Relaxed structures: KCuC2

In KCuC2, a fraction x of the Cu atoms was replaced by Ag. Every composition used one cell of 12 atoms with 3 of these sites, and the atoms and the lattice relaxed.

KCuC2 (C2/m), relaxed in r2SCAN (our DFT code):
{"group": "C2/m", "cell": {"a": 6.025, "b": 6.025, "c": 4.906, "beta": 90.01}, "sites": [["C", "4i", 0, 0.5, 0.873], ["Cu", "2d", 0, 0.5, 0.5], ["K", "2a", 0, 0, 0]]}

KCuC2 (started in C2/m), relaxed in PBEsol (our DFT code) (doubtful: it relaxed to a cell whose proportions differ from the given one's by over 8%):
{"group": "P4/mmm", "cell": {"a": 4.228, "c": 4.9}, "sites": [["C", "2h", 0.5, 0.5, 0.1278], ["Cu", "1d", 0.5, 0.5, 0.5], ["K", "1a", 0, 0, 0]]}

KCuC2 (started in C2/m), relaxed in r2SCAN+D4 (our DFT code):
{"group": "P4/mmm", "cell": {"a": 4.231, "c": 4.902}, "sites": [["C", "2h", 0.5, 0.5, 0.127], ["Cu", "1d", 0.5, 0.5, 0.5], ["K", "1a", 0, 0, 0]]}

KCuC2 (C2/m), relaxed in OFR2 (VASP):
{"group": "C2/m", "cell": {"a": 5.931, "b": 5.936, "c": 4.914, "beta": 90.14}, "sites": [["C", "4i", 0, 0.5, 0.1282], ["Cu", "2d", 0, 0.5, 0.5], ["K", "2a", 0, 0, 0]]}

K3Cu2AgC6 (C2/m), relaxed in PBEsol (our DFT code) (doubtful: it relaxed to a cell whose proportions differ from the given one's by over 8%):
{"group": "C2/m", "cell": {"a": 11.691, "b": 5.978, "c": 7.803, "beta": 99.22}, "sites": [["Ag", "2d", 0, 0.5, 0.5], ["C", "4i", 0.0411, 0, 0.9574], ["C", "4i", 0.1332, 0.5, 0.3672], ["C", "4i", 0.2167, 0.5, 0.2852], ["Cu", "4i", 0.1616, 0, 0.8351], ["K", "2b", 0, 0.5, 0], ["K", "4i", 0.1691, 0, 0.3302]]}

K3Cu2AgC6 (C2/m), relaxed in r2SCAN+D4 (our DFT code):
{"group": "C2/m", "cell": {"a": 11.711, "b": 5.976, "c": 7.81, "beta": 99.35}, "sites": [["Ag", "2d", 0, 0.5, 0.5], ["C", "4i", 0.0407, 0, 0.9577], ["C", "4i", 0.1341, 0.5, 0.3662], ["C", "4i", 0.2169, 0.5, 0.285], ["Cu", "4i", 0.1613, 0, 0.8354], ["K", "2b", 0, 0.5, 0], ["K", "4i", 0.1694, 0, 0.3299]]}

K3CuAg2C6 (C2/m), relaxed in PBEsol (our DFT code) (doubtful: it relaxed to a cell whose proportions differ from the given one's by over 8%):
{"group": "C2/m", "cell": {"a": 11.897, "b": 5.977, "c": 7.881, "beta": 100.5}, "sites": [["Ag", "4i", 0.1714, 0.5, 0.3314], ["C", "4i", 0.0409, 0.5, 0.4605], ["C", "4i", 0.1184, 0, 0.8814], ["C", "4i", 0.199, 0, 0.7996], ["Cu", "2a", 0, 0, 0], ["K", "2c", 0, 0, 0.5], ["K", "4i", 0.1641, 0.5, 0.8363]]}

KAgC2 (started in P4/mmm), relaxed in OFR2 (VASP):
{"group": "C2/m", "cell": {"a": 5.926, "b": 5.925, "c": 5.287, "beta": 90.03}, "sites": [["Ag", "2d", 0, 0.5, 0.5], ["C", "4i", 0, 0.5, 0.1186], ["K", "2a", 0, 0, 0]]}
